Relaxed point defects in RuOsTe4 (P2/m)

Each is one defect in a periodic cell, named by the atoms that it adds and removes. Nearby atoms may have rearranged, and its site needn't be the most stable one. Unless it was free, the lattice is the bulk crystal's, which may come from another functional.

Ru in place of one Te atom (Os8Ru9Te31, charge +4), relaxed in r2SCAN+rVV10:
48
Lattice="-10.6066 0 0.0032 -5.3014 8.0848 -6.4165 -5.3014 -8.0848 -6.4165" pbc="T T T"
Ru -15.994 0.128 -12.727
Te -9.389 0.008 -10.484
Te -14.751 0.007 -10.423
Os -18.303 2.02 -9.956
Os -13.229 -2.005 -9.596
Os -7.937 -2.018 -9.601
Os -13.26 2.021 -9.58
Te -17.047 -4.074 -8.756
Te -11.73 -4.035 -8.77
Te -17.052 -0.035 -8.736
Te -11.758 0.013 -8.713
Te -11.758 4.031 -8.715
Te -17.055 4.08 -8.737
Te -9.146 -6.067 -7.264
Te -14.419 -2.06 -7.253
Te -9.106 -2.061 -7.263
Te -9.094 2.019 -7.267
Te -14.422 6.1 -7.257
Te -9.109 6.102 -7.263
Te -14.16 -6.061 -7.217
Te -14.415 2.021 -7.221
Ru -5.285 -7.899 -6.398
Ru -15.89 -4.228 -6.394
Ru -10.587 -0.03 -6.399
Ru -5.294 -0.041 -6.399
Ru -10.588 4.068 -6.399
Ru -5.299 4.083 -6.4
Ru -10.691 -4.174 -6.311
Ru -12.062 -6.063 -5.658
Te -6.75 2.02 -5.553
Te -6.883 -6.065 -5.472
Te -12.083 -2.057 -5.518
Te -6.761 -2.069 -5.534
Te -12.066 2.019 -5.531
Te -12.087 6.094 -5.524
Te -6.761 6.111 -5.534
Te -4.088 -4.051 -4.067
Te -9.412 0.001 -4.061
Te -9.409 4.046 -4.063
Te -4.11 4.054 -4.055
Te -9.453 -4.048 -4.005
Te -4.116 -0.005 -4.049
Os -7.93 -2.036 -3.183
Os -2.64 -2.021 -3.184
Os -7.903 2.024 -3.214
Os -2.651 2.023 -3.191
Te -11.748 0.034 -2.338
Te -6.436 -0.008 -2.349

Ru in place of one Te atom (Os8Ru9Te31, charge -2), loosely relaxed in r2SCAN+rVV10:
48
Lattice="-10.6066 0 0.0032 -5.3014 8.0848 -6.4165 -5.3014 -8.0848 -6.4165" pbc="T T T"
Ru -10.609 0 -12.818
Te -14.713 -0.002 -10.477
Ru -9.399 0 -10.394
Os -13.247 -2.03 -9.642
Os -8.002 -1.981 -9.633
Os -13.247 2.026 -9.64
Os -8.005 1.97 -9.632
Te -11.533 -0.004 -8.95
Te -17.093 -4.029 -8.763
Te -11.782 -4.043 -8.76
Te -17.124 -0.005 -8.777
Te -17.093 4.024 -8.762
Te -11.781 4.039 -8.764
Te -14.428 -6.082 -7.263
Te -9.115 -6.053 -7.266
Te -14.423 -2.006 -7.3
Te -9.161 -2.015 -7.293
Te -14.426 1.996 -7.3
Te -9.159 2.011 -7.291
Te -9.114 6.048 -7.264
Te -14.43 6.079 -7.262
Ru -15.903 -4.04 -6.422
Ru -10.615 -4.045 -6.409
Ru -10.592 -0.002 -6.391
Ru -5.324 -0.006 -6.427
Ru -15.903 4.035 -6.421
Ru -10.615 4.039 -6.41
Te -12.09 -2.008 -5.558
Te -6.801 -2.034 -5.571
Te -12.092 2.004 -5.559
Te -6.796 2.024 -5.572
Te -12.103 6.093 -5.551
Te -12.102 -6.098 -5.549
Te -6.735 -6.081 -5.537
Te -6.733 6.078 -5.537
Te -4.144 -4.06 -4.078
Te -9.438 -4.045 -4.063
Te -9.44 -0.002 -4.058
Te -4.138 -0.001 -4.081
Te -9.438 4.042 -4.065
Te -4.146 4.053 -4.076
Os -7.95 -2.021 -3.203
Os -2.665 -2.03 -3.214
Os -7.949 2.018 -3.207
Os -2.662 2.024 -3.213
Te -11.778 -0.005 -2.335
Te -6.469 -0.001 -2.344
Ru -5.287 -0.003 -0.004

Ru in place of one Te atom (Os8Ru9Te31, charge -4), loosely relaxed in r2SCAN+rVV10:
48
Lattice="-10.6066 0 0.0032 -5.3014 8.0848 -6.4165 -5.3014 -8.0848 -6.4165" pbc="T T T"
Ru -10.576 0.002 -12.796
Te -14.714 0.018 -10.497
Te -9.356 0.013 -10.495
Os -18.544 2.021 -9.658
Os -18.529 -2.029 -9.612
Os -13.248 -2.029 -9.61
Os -13.225 2.022 -9.613
Te -17.071 0.01 -8.762
Te -17.071 4.032 -8.76
Te -17.064 -4.063 -8.712
Te -11.786 -4.056 -8.737
Te -11.766 -0.004 -8.746
Te -11.764 4.047 -8.746
Te -9.172 -6.063 -7.257
Te -14.427 -2.019 -7.265
Te -9.134 -2.026 -7.283
Te -14.422 2.022 -7.268
Te -9.139 2.021 -7.288
Te -14.429 6.063 -7.267
Te -9.133 6.066 -7.282
Te -14.16 -6.063 -7.061
Ru -10.633 -8.037 -6.4
Ru -10.633 -4.089 -6.397
Ru -5.273 -4.042 -6.381
Ru -10.592 -0.002 -6.381
Ru -5.281 0.004 -6.391
Ru -10.592 4.043 -6.381
Ru -5.282 4.039 -6.39
Ru -12.045 -6.066 -5.612
Te -6.731 -6.062 -5.539
Te -12.047 -2.041 -5.529
Te -6.767 -2.023 -5.547
Te -12.06 2.02 -5.524
Te -6.768 2.022 -5.543
Te -12.048 6.083 -5.53
Te -6.767 6.066 -5.545
Te -9.413 -4.061 -4.08
Te -4.054 -4.056 -4.079
Te -4.099 -0.006 -4.065
Te -4.1 4.05 -4.063
Te -9.417 0.01 -4.042
Te -9.416 4.03 -4.041
Os -13.227 -2.013 -3.196
Os -7.946 -2.015 -3.195
Os -7.916 2.02 -3.205
Os -2.64 2.022 -3.191
Te -11.764 0.022 -2.295
Te -6.483 0.012 -2.322

Ru in place of one Te atom (Os8Ru9Te31, charge +1, atomic moments summing to 1 μB), relaxed in r2SCAN+rVV10:
48
Lattice="-10.6066 0 0.0032 -5.3014 8.0848 -6.4165 -5.3014 -8.0848 -6.4165" pbc="T T T"
Ru -10.465 -0.002 -12.612
Te -14.725 -0.002 -10.494
Ru -9.432 -0.003 -10.337
Os -8.049 -1.92 -9.7
Os -8.051 1.913 -9.699
Os -13.255 -2.026 -9.642
Os -13.255 2.022 -9.642
Te -11.631 -0.003 -8.864
Te -17.09 -4.028 -8.769
Te -11.78 -4.04 -8.77
Te -17.099 -0.003 -8.797
Te -17.09 4.021 -8.768
Te -11.779 4.035 -8.772
Te -14.409 -6.051 -7.26
Te -9.108 -6.072 -7.283
Te -14.422 -2.005 -7.295
Te -9.139 -2.027 -7.278
Te -14.422 2 -7.296
Te -9.139 2.02 -7.278
Te -14.409 6.046 -7.26
Te -9.107 6.067 -7.281
Ru -10.597 -4.058 -6.417
Ru -15.909 -4.039 -6.433
Ru -10.594 -0.003 -6.394
Ru -5.317 -0.002 -6.434
Ru -15.909 4.033 -6.432
Ru -10.598 4.052 -6.418
Te -12.084 -6.083 -5.578
Te -12.09 -2.023 -5.564
Te -6.793 -2.022 -5.568
Te -12.089 2.016 -5.564
Te -6.793 2.016 -5.568
Te -12.084 6.076 -5.579
Te -6.752 -6.06 -5.536
Te -6.751 6.055 -5.535
Te -9.445 -4.058 -4.065
Te -4.16 -4.055 -4.088
Te -9.447 -0.002 -4.051
Te -4.134 -0.003 -4.081
Te -9.444 4.055 -4.068
Te -4.161 4.051 -4.086
Os -7.968 -2.024 -3.206
Os -2.66 -2.039 -3.217
Os -7.97 2.021 -3.207
Os -2.659 2.034 -3.218
Te -6.465 -0.001 -2.361
Te -11.77 -0.003 -2.327
Ru -5.294 -0.004 -0.015

Ru in place of one Te atom (Os8Ru9Te31, charge -1, atomic moments summing to 1 μB), loosely relaxed in r2SCAN+rVV10:
48
Lattice="-10.6066 0 0.0032 -5.3014 8.0848 -6.4165 -5.3014 -8.0848 -6.4165" pbc="T T T"
Ru -10.596 -0.002 -12.8
Te -14.717 -0.002 -10.484
Ru -9.362 -0.002 -10.351
Os -13.252 -2.033 -9.643
Os -8.01 -1.963 -9.647
Os -13.252 2.028 -9.643
Os -8.01 1.957 -9.646
Te -11.573 -0.003 -8.929
Te -17.083 -4.04 -8.76
Te -11.788 -4.049 -8.761
Te -17.108 -0.004 -8.779
Te -17.084 4.034 -8.76
Te -11.788 4.042 -8.761
Te -14.425 -6.083 -7.265
Te -9.113 -6.061 -7.27
Te -14.419 -2.009 -7.295
Te -9.149 -2.022 -7.283
Te -14.418 2.003 -7.296
Te -9.149 2.016 -7.283
Te -14.424 6.079 -7.265
Te -9.113 6.056 -7.27
Ru -15.9 -4.043 -6.421
Ru -10.611 -4.048 -6.411
Ru -10.595 -0.003 -6.403
Ru -5.311 -0.002 -6.429
Ru -15.9 4.038 -6.421
Ru -10.611 4.042 -6.41
Te -12.105 -6.093 -5.562
Te -12.088 -2.012 -5.56
Te -6.791 -2.029 -5.573
Te -12.088 2.006 -5.56
Te -6.791 2.024 -5.573
Te -12.104 6.087 -5.563
Te -6.742 -6.081 -5.542
Te -6.742 6.076 -5.541
Te -9.443 -4.051 -4.064
Te -4.151 -4.061 -4.074
Te -9.453 -0.002 -4.06
Te -4.142 -0.002 -4.073
Te -9.443 4.046 -4.064
Te -4.152 4.057 -4.074
Os -7.959 -2.02 -3.212
Os -2.663 -2.033 -3.216
Os -7.959 2.014 -3.212
Os -2.664 2.029 -3.217
Te -11.782 -0.002 -2.331
Te -6.475 -0.003 -2.344
Ru -5.295 -0.003 -0.006

Ru in place of one Te atom (Os8Ru9Te31, charge -3, atomic moments summing to 0.8 μB), loosely relaxed in r2SCAN+rVV10:
48
Lattice="-10.6066 0 0.0032 -5.3014 8.0848 -6.4165 -5.3014 -8.0848 -6.4165" pbc="T T T"
Ru -21.186 -0.001 -12.805
Te -14.729 0.018 -10.481
Te -9.368 0.01 -10.5
Os -18.547 2.021 -9.665
Os -18.534 -2.026 -9.615
Os -13.249 -2.026 -9.606
Os -13.23 2.021 -9.606
Te -17.072 0.016 -8.765
Te -11.758 -0.005 -8.751
Te -17.071 4.026 -8.763
Te -11.756 4.045 -8.752
Te -17.059 -4.061 -8.725
Te -11.781 -4.05 -8.737
Te -9.162 -6.064 -7.252
Te -14.419 -2.017 -7.257
Te -9.117 -2.03 -7.271
Te -14.414 2.023 -7.261
Te -9.123 2.02 -7.282
Te -14.42 6.062 -7.258
Te -9.115 6.071 -7.27
Te -14.159 -6.062 -7.06
Ru -10.643 -8.038 -6.396
Ru -10.642 -4.089 -6.394
Ru -15.883 -4.039 -6.388
Ru -15.89 0.005 -6.396
Ru -10.59 -0.005 -6.391
Ru -15.891 4.04 -6.395
Ru -10.59 4.046 -6.39
Ru -12.046 -6.066 -5.614
Te -6.734 -6.062 -5.536
Te -12.056 -2.04 -5.532
Te -6.762 -2.021 -5.539
Te -12.06 2.021 -5.529
Te -6.766 2.023 -5.541
Te -12.056 6.08 -5.532
Te -6.762 6.066 -5.538
Te -9.427 -4.062 -4.063
Te -4.066 -4.053 -4.085
Te -4.112 -0.006 -4.061
Te -4.113 4.049 -4.059
Te -9.414 0.014 -4.047
Te -9.415 4.028 -4.045
Os -13.232 -2.016 -3.199
Os -7.945 -2.017 -3.19
Os -7.909 2.021 -3.203
Os -2.645 2.021 -3.189
Te -11.756 0.018 -2.31
Te -6.479 0.008 -2.322

Os in place of one Te atom (Os9Ru8Te31, charge -2), loosely relaxed in r2SCAN+rVV10:
48
Lattice="-10.6066 0 0.0032 -5.3014 8.0848 -6.4165 -5.3014 -8.0848 -6.4165" pbc="T T T"
Ru -10.603 0 -12.797
Te -14.706 -0.002 -10.486
Os -9.411 -0.002 -10.395
Os -13.244 -2.029 -9.641
Os -8.01 -1.961 -9.639
Os -13.247 2.027 -9.64
Os -8.017 1.952 -9.639
Te -11.542 -0.001 -8.949
Te -17.091 -4.03 -8.763
Te -11.779 -4.043 -8.763
Te -17.106 -0.001 -8.778
Te -17.093 4.021 -8.76
Te -11.78 4.041 -8.766
Te -14.43 -6.08 -7.265
Te -9.119 -6.055 -7.267
Te -14.419 -2.011 -7.298
Te -9.16 -2.013 -7.286
Te -14.425 1.999 -7.298
Te -9.156 2.008 -7.283
Te -9.118 6.048 -7.265
Te -14.432 6.079 -7.263
Ru -15.904 -4.038 -6.422
Ru -10.615 -4.046 -6.41
Ru -10.597 -0.002 -6.395
Ru -5.319 -0.008 -6.427
Ru -15.905 4.033 -6.421
Ru -10.615 4.039 -6.412
Te -12.099 -6.094 -5.551
Te -12.087 -2.008 -5.552
Te -6.797 -2.032 -5.569
Te -12.091 2.004 -5.555
Te -6.792 2.02 -5.57
Te -12.099 6.086 -5.554
Te -6.74 -6.075 -5.537
Te -6.739 6.072 -5.538
Te -4.145 -4.059 -4.081
Te -9.438 -4.042 -4.066
Te -9.44 0.001 -4.063
Te -4.137 -0.002 -4.078
Te -9.436 4.042 -4.069
Te -4.143 4.056 -4.08
Os -7.953 -2.02 -3.205
Os -2.664 -2.033 -3.212
Os -7.95 2.019 -3.207
Os -2.664 2.027 -3.212
Te -11.775 -0.004 -2.334
Te -6.471 -0.002 -2.347
Ru -5.29 -0.004 -0.003

Os in place of one Te atom (Os9Ru8Te31, charge -4), loosely relaxed in r2SCAN+rVV10:
48
Lattice="-10.6066 0 0.0032 -5.3014 8.0848 -6.4165 -5.3014 -8.0848 -6.4165" pbc="T T T"
Te -14.739 0.023 -10.498
Te -9.385 0.008 -10.526
Os -18.547 2.023 -9.716
Os -18.56 -2.024 -9.632
Os -13.269 -2.023 -9.628
Os -13.243 2.025 -9.627
Te -11.811 -4.048 -8.751
Te -17.096 0.013 -8.774
Te -11.789 -0.001 -8.761
Te -17.095 4.035 -8.777
Te -11.789 4.052 -8.76
Te -17.088 -4.056 -8.739
Te -9.191 -6.062 -7.273
Te -14.449 -2.021 -7.281
Te -9.161 -2.025 -7.298
Te -14.435 2.024 -7.278
Te -9.16 2.022 -7.307
Te -14.45 6.07 -7.284
Te -9.161 6.072 -7.295
Te -14.2 -6.063 -7.083
Ru -5.302 -8.074 -6.408
Ru -10.675 -8.02 -6.397
Ru -10.674 -4.1 -6.397
Ru -5.299 -4.049 -6.406
Ru -10.616 0.002 -6.399
Ru -5.296 0.012 -6.408
Ru -10.616 4.043 -6.399
Ru -5.299 4.038 -6.411
Os -12.087 -6.061 -5.639
Te -6.78 -2.016 -5.56
Te -6.782 2.025 -5.558
Te -6.782 6.063 -5.558
Te -6.755 -6.061 -5.549
Te -12.073 -2.034 -5.542
Te -12.075 2.023 -5.536
Te -12.072 6.08 -5.543
Te -9.438 -4.058 -4.083
Te -4.085 -4.047 -4.108
Te -9.434 0.015 -4.064
Te -4.127 0.001 -4.08
Te -9.434 4.032 -4.064
Te -4.128 4.052 -4.083
Os -13.261 -2.012 -3.214
Os -7.967 -2.012 -3.214
Os -7.938 2.023 -3.217
Os -2.666 2.027 -3.21
Te -11.789 0.022 -2.324
Te -6.509 0.011 -2.336

Os in place of one Te atom (Os9Ru8Te31, charge +1, atomic moments summing to 1 μB), relaxed in r2SCAN+rVV10:
48
Lattice="-10.6066 0 0.0032 -5.3014 8.0848 -6.4165 -5.3014 -8.0848 -6.4165" pbc="T T T"
Ru -10.461 -0.001 -12.612
Te -14.719 -0.002 -10.499
Os -9.446 -0.004 -10.323
Os -8.064 -1.902 -9.714
Os -8.065 1.895 -9.713
Os -13.256 -2.029 -9.637
Os -13.258 2.025 -9.636
Te -11.653 -0.003 -8.854
Te -17.087 -4.027 -8.768
Te -11.78 -4.045 -8.771
Te -17.089 -0.003 -8.797
Te -17.086 4.019 -8.769
Te -11.779 4.037 -8.772
Te -14.408 -6.052 -7.262
Te -9.102 -6.073 -7.279
Te -14.422 -2.009 -7.288
Te -9.139 -2.023 -7.278
Te -14.422 2.004 -7.287
Te -9.139 2.017 -7.279
Te -14.407 6.049 -7.261
Te -9.102 6.068 -7.279
Ru -10.595 -4.055 -6.42
Ru -15.909 -4.042 -6.431
Ru -10.599 -0.003 -6.397
Ru -5.319 -0.003 -6.432
Ru -15.909 4.037 -6.431
Ru -10.595 4.05 -6.42
Te -12.08 -6.079 -5.588
Te -12.087 -2.024 -5.561
Te -6.793 -2.025 -5.57
Te -12.087 2.019 -5.561
Te -6.793 2.02 -5.571
Te -12.08 6.072 -5.588
Te -6.748 -6.062 -5.529
Te -6.748 6.057 -5.53
Te -9.443 -4.055 -4.068
Te -4.16 -4.05 -4.088
Te -9.45 -0.004 -4.054
Te -4.13 -0.004 -4.08
Te -4.162 4.047 -4.088
Te -9.445 4.053 -4.067
Os -13.262 -2.04 -3.212
Os -7.968 -2.023 -3.208
Os -7.97 2.017 -3.21
Os -2.658 2.035 -3.217
Te -6.464 -0.002 -2.364
Te -11.769 -0.001 -2.326
Ru -5.292 -0.003 -0.017

Os in place of one Te atom (Os9Ru8Te31, charge -1, atomic moments summing to 1 μB), loosely relaxed in r2SCAN+rVV10:
48
Lattice="-10.6066 0 0.0032 -5.3014 8.0848 -6.4165 -5.3014 -8.0848 -6.4165" pbc="T T T"
Ru -10.586 -0.002 -12.78
Te -14.716 -0.002 -10.488
Os -9.389 -0.002 -10.346
Os -8.02 -1.946 -9.659
Os -8.02 1.941 -9.657
Os -13.254 -2.033 -9.643
Os -13.253 2.028 -9.642
Te -11.588 -0.004 -8.922
Te -17.082 -4.041 -8.758
Te -11.788 -4.048 -8.761
Te -17.098 -0.003 -8.779
Te -17.082 4.036 -8.759
Te -11.787 4.041 -8.761
Te -14.423 -6.084 -7.264
Te -9.11 -6.061 -7.272
Te -14.419 -2.01 -7.294
Te -9.149 -2.019 -7.284
Te -14.418 2.005 -7.294
Te -9.149 2.013 -7.284
Te -14.423 6.079 -7.264
Te -9.11 6.055 -7.272
Ru -15.9 -4.043 -6.42
Ru -10.608 -4.047 -6.412
Ru -10.595 -0.003 -6.403
Ru -5.311 -0.002 -6.429
Ru -15.9 4.037 -6.421
Ru -10.608 4.041 -6.411
Te -12.096 -6.092 -5.565
Te -12.087 -2.011 -5.561
Te -6.792 -2.029 -5.574
Te -12.086 2.006 -5.561
Te -6.792 2.023 -5.574
Te -12.096 6.085 -5.566
Te -6.742 -6.078 -5.54
Te -6.742 6.073 -5.54
Te -4.15 -4.059 -4.076
Te -9.443 -4.049 -4.065
Te -9.458 -0.003 -4.056
Te -4.141 -0.002 -4.073
Te -9.443 4.044 -4.064
Te -4.151 4.056 -4.076
Os -7.96 -2.02 -3.212
Os -2.661 -2.033 -3.218
Os -7.96 2.014 -3.213
Os -2.661 2.029 -3.218
Te -11.783 -0.002 -2.32
Te -6.475 -0.003 -2.347
Ru -5.29 -0.003 -0.008

Te in place of one Ru atom (Os8Ru7Te33, charge +2), loosely relaxed in r2SCAN+rVV10:
48
Lattice="-10.6066 0 0.0032 -5.3014 8.0848 -6.4165 -5.3014 -8.0848 -6.4165" pbc="T T T"
Te -10.617 0 -12.831
Te -14.747 0.001 -10.477
Te -9.405 0 -10.252
Os -13.295 -2.033 -9.594
Os -7.939 -2.028 -9.596
Os -13.294 2.033 -9.594
Os -7.939 2.029 -9.595
Te -17.088 -4.053 -8.767
Te -11.766 -4.031 -8.762
Te -17.061 0 -8.753
Te -11.764 4.032 -8.765
Te -17.089 4.054 -8.765
Te -11.853 0 -8.713
Te -9.167 -6.073 -7.308
Te -14.299 -5.843 -7.324
Te -14.453 -2.005 -7.259
Te -9.133 -2.039 -7.258
Te -14.454 2.005 -7.259
Te -9.133 2.04 -7.257
Te -14.299 5.844 -7.323
Te -9.167 6.075 -7.307
Ru -10.616 -4.049 -6.414
Ru -5.313 -4.005 -6.415
Ru -10.62 0 -6.415
Ru -5.317 0 -6.417
Ru -10.616 4.049 -6.415
Ru -5.314 4.006 -6.412
Te -12.103 -2.043 -5.574
Te -6.785 -2.007 -5.57
Te -12.104 2.043 -5.575
Te -6.784 2.006 -5.57
Te -12.07 -6.072 -5.524
Te -6.939 -5.843 -5.506
Te -6.938 5.844 -5.505
Te -12.07 6.072 -5.524
Te -9.469 -4.03 -4.063
Te -4.142 -4.047 -4.06
Te -9.377 0.001 -4.122
Te -4.169 0.002 -4.082
Te -9.468 4.032 -4.065
Te -4.144 4.05 -4.057
Os -7.94 -2.032 -3.233
Os -2.684 -2.023 -3.236
Os -7.94 2.034 -3.234
Os -2.684 2.026 -3.236
Te -11.821 0.001 -2.577
Te -6.482 0.001 -2.359
Ru -5.318 0.001 0.001

Te in place of one Ru atom (Os8Ru7Te33, charge +4), relaxed in r2SCAN+rVV10:
48
Lattice="-10.6066 0 0.0032 -5.3014 8.0848 -6.4165 -5.3014 -8.0848 -6.4165" pbc="T T T"
Ru -15.92 0.001 -12.829
Te -14.758 0 -10.474
Te -9.385 -0.001 -10.248
Os -13.284 -2.031 -9.616
Os -7.95 -2.041 -9.605
Os -13.284 2.031 -9.616
Os -7.951 2.04 -9.605
Te -17.074 -4.042 -8.767
Te -11.762 -4.028 -8.765
Te -17.075 4.042 -8.766
Te -11.762 4.027 -8.764
Te -17.068 0.001 -8.746
Te -11.827 0 -8.725
Te -9.177 -6.071 -7.311
Te -14.297 -5.817 -7.318
Te -14.445 -1.997 -7.267
Te -9.133 -2.04 -7.258
Te -14.446 1.999 -7.267
Te -9.133 2.041 -7.258
Te -14.297 5.818 -7.318
Te -9.175 6.074 -7.31
Ru -10.615 -4.05 -6.415
Ru -5.311 -4.031 -6.417
Ru -10.621 0 -6.414
Ru -5.315 0.001 -6.413
Ru -5.313 4.032 -6.415
Ru -10.615 4.051 -6.416
Te -12.103 -2.045 -5.573
Te -6.791 -2.002 -5.564
Te -12.104 2.046 -5.574
Te -6.792 2.001 -5.564
Te -12.06 -6.069 -5.52
Te -6.938 -5.814 -5.513
Te -6.938 5.815 -5.513
Te -12.06 6.069 -5.52
Te -9.471 -4.027 -4.065
Te -4.157 -4.041 -4.063
Te -9.403 0.001 -4.108
Te -4.168 0.002 -4.077
Te -9.47 4.029 -4.065
Te -4.158 4.044 -4.062
Os -7.949 -2.031 -3.214
Os -2.675 -2.038 -3.227
Os -7.949 2.032 -3.214
Os -2.675 2.042 -3.228
Te -11.846 0.001 -2.584
Te -6.479 0 -2.351
Te -0.014 0 0

Te in place of one Ru atom (Os8Ru7Te33, charge -2), loosely relaxed in r2SCAN+rVV10:
48
Lattice="-10.6066 0 0.0032 -5.3014 8.0848 -6.4165 -5.3014 -8.0848 -6.4165" pbc="T T T"
Te -11.779 0.009 -12.467
Te -14.645 -0.001 -10.523
Te -9.323 -0.002 -10.5
Os -13.284 -2.074 -9.584
Os -18.491 -2.021 -9.605
Os -18.491 2.017 -9.604
Os -13.284 2.071 -9.582
Te -17.054 -4.047 -8.763
Te -17.017 -0.002 -8.781
Te -11.76 -0.001 -8.81
Te -17.058 4.046 -8.765
Te -11.781 -4.064 -8.74
Te -11.783 4.062 -8.736
Te -14.448 -6.138 -7.299
Te -9.184 -6.019 -7.319
Te -14.389 -1.987 -7.267
Te -9.097 -2.023 -7.299
Te -14.389 1.991 -7.267
Te -9.098 2.024 -7.298
Te -9.18 6.021 -7.315
Te -14.445 6.138 -7.299
Ru -10.582 0 -6.485
Ru -15.845 -3.969 -6.436
Ru -10.62 -4.013 -6.424
Ru -15.864 0.002 -6.409
Ru -15.85 3.97 -6.437
Ru -10.617 4.015 -6.421
Te -12.072 -6.047 -5.567
Te -12.054 -1.989 -5.552
Te -6.738 -1.975 -5.566
Te -12.054 1.99 -5.553
Te -6.738 1.977 -5.565
Te -12.072 6.049 -5.569
Te -7.021 -5.473 -5.481
Te -7.007 5.492 -5.481
Te -9.308 0 -4.201
Te -4.09 -4.054 -4.067
Te -4.115 0.002 -4.056
Te -4.09 4.052 -4.07
Te -9.471 -3.986 -4.049
Te -9.468 3.984 -4.048
Os -7.907 -2.027 -3.223
Os -2.656 -2.012 -3.206
Os -7.905 2.024 -3.222
Os -2.653 2.014 -3.206
Te -11.711 0 -2.426
Te -6.464 -0.002 -2.346
Ru -5.269 0.001 -0.012

Te in place of one Ru atom (Os8Ru7Te33, charge +3, atomic moments summing to 0.9 μB), loosely relaxed in r2SCAN+rVV10:
48
Lattice="-10.6066 0 0.0032 -5.3014 8.0848 -6.4165 -5.3014 -8.0848 -6.4165" pbc="T T T"
Ru -15.915 0.001 -12.829
Te -14.752 0.001 -10.472
Te -9.392 0 -10.258
Os -13.284 -2.03 -9.606
Os -7.947 -2.037 -9.602
Os -13.283 2.03 -9.607
Os -7.947 2.036 -9.601
Te -17.084 -4.048 -8.768
Te -11.765 -4.032 -8.76
Te -17.068 -0.001 -8.753
Te -17.084 4.048 -8.767
Te -11.764 4.031 -8.76
Te -11.833 0 -8.72
Te -9.171 -6.071 -7.31
Te -14.298 -5.829 -7.318
Te -14.445 -2.001 -7.264
Te -9.133 -2.046 -7.258
Te -14.446 2.004 -7.266
Te -9.133 2.047 -7.257
Te -14.299 5.83 -7.32
Te -9.171 6.073 -7.309
Ru -10.617 -4.051 -6.41
Ru -5.312 -4.015 -6.419
Ru -10.613 0 -6.416
Ru -5.313 0.001 -6.419
Ru -5.314 4.017 -6.417
Ru -10.619 4.052 -6.41
Te -12.1 -2.04 -5.571
Te -6.786 -2.002 -5.568
Te -12.101 2.04 -5.573
Te -6.786 2.003 -5.566
Te -12.065 -6.077 -5.52
Te -6.936 -5.827 -5.513
Te -6.936 5.828 -5.512
Te -12.065 6.077 -5.522
Te -9.47 -4.032 -4.06
Te -4.155 -4.045 -4.062
Te -9.394 0.001 -4.11
Te -4.172 0.002 -4.079
Te -9.469 4.034 -4.06
Te -4.157 4.046 -4.06
Os -7.944 -2.031 -3.224
Os -2.684 -2.033 -3.233
Os -7.946 2.032 -3.223
Os -2.684 2.036 -3.234
Te -11.84 0.001 -2.581
Te -6.482 0.001 -2.351
Te -0.015 0.001 -0.003

Te in place of one Ru atom (Os8Ru7Te33, charge -1, atomic moments summing to 0.7 μB), loosely relaxed in r2SCAN+rVV10:
48
Lattice="-10.6066 0 0.0032 -5.3014 8.0848 -6.4165 -5.3014 -8.0848 -6.4165" pbc="T T T"
Ru -15.87 0 -12.827
Te -11.364 0.003 -12.778
Te -14.71 0.002 -10.478
Te -9.336 0.002 -10.447
Os -13.301 -2.054 -9.579
Os -18.505 -2.021 -9.593
Os -18.503 2.023 -9.592
Os -13.299 2.054 -9.576
Te -17.074 -4.057 -8.76
Te -17.044 0 -8.759
Te -11.791 -0.002 -8.786
Te -17.075 4.06 -8.759
Te -11.779 -4.052 -8.733
Te -11.777 4.055 -8.734
Te -14.374 -6.064 -7.272
Te -9.166 -6.042 -7.309
Te -14.425 -2.005 -7.258
Te -9.111 -2.022 -7.287
Te -14.425 2.005 -7.258
Te -9.11 2.02 -7.286
Te -9.165 6.043 -7.309
Te -14.375 6.066 -7.271
Ru -10.596 0 -6.465
Ru -15.883 -3.994 -6.414
Ru -10.601 -4.021 -6.412
Ru -15.899 0 -6.418
Ru -15.884 3.994 -6.413
Ru -10.599 4.02 -6.413
Te -12.078 -2.013 -5.568
Te -6.756 -1.999 -5.554
Te -12.077 2.013 -5.568
Te -6.754 1.998 -5.553
Te -12.042 -6.042 -5.539
Te -6.981 -5.627 -5.455
Te -6.975 5.634 -5.455
Te -12.041 6.04 -5.54
Te -9.292 0.001 -4.185
Te -4.116 -4.068 -4.064
Te -4.157 0.002 -4.079
Te -4.118 4.069 -4.061
Te -9.457 -3.993 -4.048
Te -9.457 3.993 -4.05
Os -7.913 -2.029 -3.207
Os -2.695 -2.032 -3.233
Os -7.911 2.031 -3.207
Os -2.693 2.034 -3.232
Te -11.806 0 -2.616
Te -6.464 0 -2.336

Te in place of one Os atom (Os7Ru8Te33, charge +2), relaxed in r2SCAN+rVV10:
48
Lattice="-10.6066 0 0.0032 -5.3014 8.0848 -6.4165 -5.3014 -8.0848 -6.4165" pbc="T T T"
Te -9.583 -0.223 -10.542
Te -14.71 0.005 -10.521
Os -18.559 -2.063 -9.627
Os -13.257 -2.017 -9.627
Te -18.56 2.026 -9.626
Os -13.258 2.023 -9.628
Te -17.082 -4.057 -8.775
Te -11.767 -4.026 -8.786
Te -16.931 -0.223 -8.712
Te -11.804 0.005 -8.734
Te -11.803 4.041 -8.735
Te -16.928 4.27 -8.712
Te -14.489 -6.06 -7.314
Te -9.101 -6.06 -7.298
Te -14.403 -2.032 -7.273
Te -9.121 -2.008 -7.275
Te -14.424 2.024 -7.268
Te -14.401 6.08 -7.272
Te -9.123 6.056 -7.275
Te -9.186 2.023 -7.038
Ru -10.586 -4.027 -6.458
Ru -5.335 -4.025 -6.446
Ru -15.878 -0.011 -6.39
Ru -10.623 -0.01 -6.383
Ru -15.878 4.058 -6.39
Ru -10.625 4.055 -6.383
Te -12.024 -6.06 -5.8
Te -6.79 -6.061 -5.571
Te -12.088 -2.029 -5.567
Te -6.81 -2.003 -5.563
Te -12.086 6.076 -5.565
Te -6.811 6.051 -5.565
Te -12.11 2.022 -5.544
Te -6.721 2.023 -5.52
Te -9.407 -4.041 -4.106
Te -4.28 -3.811 -4.126
Te -9.444 -0.013 -4.055
Te -4.13 0.018 -4.061
Te -4.131 4.029 -4.062
Te -9.446 4.061 -4.055
Os -13.256 -1.974 -3.211
Os -7.955 -2.02 -3.209
Os -13.258 2.023 -3.211
Os -7.958 2.024 -3.211
Te -11.779 0.019 -2.359
Te -6.466 -0.01 -2.368
Ru -5.285 -0.007 -0.041
Ru -0.033 -0.011 -0.03
